Relaxed structures: Tl(0001) on WC-ended W2C(110) (ζ-Fe2N structure)

The metal film is strained to fit the substrate, and the learned potential PET-MAD placed it. DFT then relaxed the substrate's upper half and the film's two nearest planes, with the rest of the film rigid.

The strained film alone (44 Tl atoms), relaxed in r2SCAN+rVV10:
44
Lattice="-7.6788 5.1952 0 -7.6788 -10.3903 0 0 0 31.94" pbc="T T F"
Tl -8.553 -8.806 18.223
Tl -10.668 -5.983 18.243
Tl -7.127 -5.526 18.247
Tl -9.213 -2.706 18.235
Tl -2.311 -1.704 18.245
Tl -11.312 0.13 18.226
Tl -7.875 0.636 18.235
Tl -6.464 3.975 18.243
Tl -12.712 -3.11 18.259
Tl -5.737 -2.21 18.253
Tl -4.377 1.179 18.253
Tl -10.457 -8.039 20.898
Tl -6.966 -7.592 20.904
Tl -12.546 -5.218 20.901
Tl -9.053 -4.747 20.891
Tl -5.557 -4.268 20.897
Tl -11.132 -1.912 20.911
Tl -7.68 -1.429 20.9
Tl -4.191 -0.934 20.9
Tl -0.693 -0.475 20.886
Tl -9.782 1.432 20.898
Tl -6.281 1.882 20.907
Tl -8.63 -8.817 23.45
Tl -10.724 -5.983 23.45
Tl -7.234 -5.511 23.45
Tl -3.743 -5.038 23.45
Tl -12.818 -3.149 23.45
Tl -9.328 -2.677 23.45
Tl -5.837 -2.205 23.45
Tl -2.347 -1.732 23.45
Tl -7.932 0.629 23.45
Tl -4.441 1.101 23.45
Tl -6.535 3.935 23.45
Tl -10.491 -8.03 26.208
Tl -7.001 -7.557 26.208
Tl -12.585 -5.196 26.208
Tl -9.095 -4.724 26.208
Tl -5.605 -4.251 26.208
Tl -11.189 -1.89 26.208
Tl -7.699 -1.418 26.208
Tl -4.209 -0.945 26.208
Tl -0.718 -0.473 26.208
Tl -9.793 1.416 26.208
Tl -6.303 1.888 26.208

The substrate's slab alone (36 C and 72 W atoms), relaxed in r2SCAN+rVV10:
108
Lattice="-7.6788 5.1952 0 -7.6788 -10.3903 0 0 0 31.94" pbc="T T F"
C -14.22 -3.981 5.5
C -6.541 -3.981 5.5
C -10.38 -3.813 5.501
C -6.541 1.214 5.5
C -10.38 1.382 5.501
C -2.702 1.382 5.501
W -8.481 -9.811 5.801
W -8.481 -4.616 5.801
W -12.321 -3.177 5.8
W -4.642 -3.177 5.8
W -8.481 0.579 5.801
W -4.642 2.018 5.8
C -11.707 -6.5 6.342
C -7.867 -6.488 6.342
C -11.707 -1.305 6.342
C -7.867 -1.293 6.342
C -4.028 -1.305 6.342
C -7.867 3.902 6.342
W -9.785 -7.328 6.637
W -13.625 -5.66 6.638
W -5.946 -5.66 6.638
W -9.785 -2.133 6.637
W -2.106 -2.133 6.637
W -5.946 -0.465 6.638
W -7.132 -8.162 7.411
W -10.972 -4.827 7.41
W -7.132 -2.967 7.411
W -10.972 0.368 7.41
W -3.293 0.368 7.41
W -7.132 2.228 7.411
W -12.086 -7.373 8.35
W -8.247 -5.615 8.35
W -12.086 -2.178 8.35
W -4.407 -2.178 8.35
W -8.247 -0.42 8.35
W -0.568 -0.42 8.35
W -9.476 -8.198 9.237
W -13.316 -4.79 9.237
W -5.637 -4.79 9.237
W -9.476 -3.002 9.237
W -5.637 0.405 9.237
W -9.476 2.193 9.237
C -7.544 -9.065 9.292
C -11.383 -3.923 9.292
C -7.544 -3.87 9.292
C -3.704 -3.923 9.292
C -7.544 1.325 9.292
C -3.705 1.272 9.292
W -6.804 -7.371 10.249
C -12.554 -6.494 10.202
C -8.715 -6.494 10.202
C -4.875 -6.494 10.202
W -10.644 -5.617 10.249
W -6.804 -2.176 10.249
C -8.715 -1.299 10.202
C -4.875 -1.299 10.202
C -1.036 -1.299 10.202
W -10.644 -0.421 10.249
W -2.965 -0.421 10.249
W -6.804 3.019 10.249
W -7.962 -9.984 11.168
W -7.962 -4.789 11.168
W -11.801 -3.004 11.168
W -4.122 -3.004 11.168
W -7.962 0.406 11.168
W -4.122 2.191 11.168
W -9.272 -7.364 12.062
W -13.111 -5.625 12.064
W -5.433 -5.625 12.064
W -9.272 -2.169 12.062
W -5.433 -0.43 12.064
W -9.272 3.026 12.062
C -8.489 -9.106 12.962
W -6.566 -8.114 13.004
W -10.406 -4.874 13.006
C -12.329 -3.883 12.962
C -8.489 -3.911 12.962
C -4.65 -3.883 12.962
W -6.566 -2.918 13.004
W -10.406 0.321 13.006
W -2.727 0.321 13.006
C -8.489 1.284 12.962
C -4.65 1.313 12.962
W -6.566 2.277 13.004
W -11.501 -7.367 13.973
W -7.659 -5.619 13.975
W -11.501 -2.172 13.973
W -3.822 -2.172 13.973
W -7.659 -0.424 13.975
W -7.659 4.771 13.975
W -9.084 -8.265 14.719
W -12.923 -4.722 14.721
W -5.245 -4.722 14.721
W -9.084 -3.07 14.719
W -5.245 0.473 14.721
W -9.084 2.125 14.719
W -6.266 -7.325 15.489
W -10.107 -5.668 15.486
W -6.266 -2.13 15.489
W -10.107 -0.473 15.486
W -2.429 -0.473 15.486
W -6.266 3.065 15.489
C -8.322 -6.655 15.747
C -12.165 -6.334 15.748
C -8.322 -1.46 15.747
C -12.165 -1.139 15.748
C -4.486 -1.139 15.748
C -8.322 3.735 15.747

The strained film alone (44 Tl atoms), relaxed in r2SCAN+rVV10:
44
Lattice="-7.6788 5.1952 0 -7.6788 -10.3903 0 0 0 31.94" pbc="T T F"
Tl -11.453 -6.542 18.263
Tl -7.962 -6.07 18.263
Tl -4.472 -5.598 18.263
Tl -13.547 -3.709 18.263
Tl -10.057 -3.237 18.263
Tl -6.566 -2.764 18.263
Tl -3.076 -2.292 18.263
Tl -8.661 0.07 18.263
Tl -5.17 0.542 18.263
Tl -1.68 1.014 18.263
Tl -7.264 3.375 18.263
Tl -7.725 -8.175 20.92
Tl -13.309 -5.813 20.92
Tl -9.819 -5.341 20.92
Tl -6.328 -4.869 20.92
Tl -11.913 -2.507 20.92
Tl -8.423 -2.035 20.92
Tl -4.932 -1.563 20.92
Tl -1.442 -1.09 20.92
Tl -10.517 0.799 20.92
Tl -7.027 1.271 20.92
Tl -3.536 1.743 20.92
Tl -11.466 -6.585 23.473
Tl -7.976 -6.113 23.473
Tl -4.485 -5.64 23.473
Tl -13.56 -3.751 23.473
Tl -10.07 -3.279 23.473
Tl -6.58 -2.807 23.473
Tl -3.089 -2.334 23.473
Tl -8.674 0.027 23.473
Tl -5.183 0.499 23.473
Tl -1.693 0.972 23.473
Tl -7.278 3.333 23.473
Tl -7.743 -8.159 26.231
Tl -13.327 -5.798 26.231
Tl -9.837 -5.325 26.231
Tl -6.347 -4.853 26.231
Tl -11.931 -2.492 26.231
Tl -8.441 -2.019 26.231
Tl -4.951 -1.547 26.231
Tl -1.46 -1.075 26.231
Tl -10.535 0.814 26.231
Tl -7.045 1.287 26.231
Tl -3.555 1.759 26.231
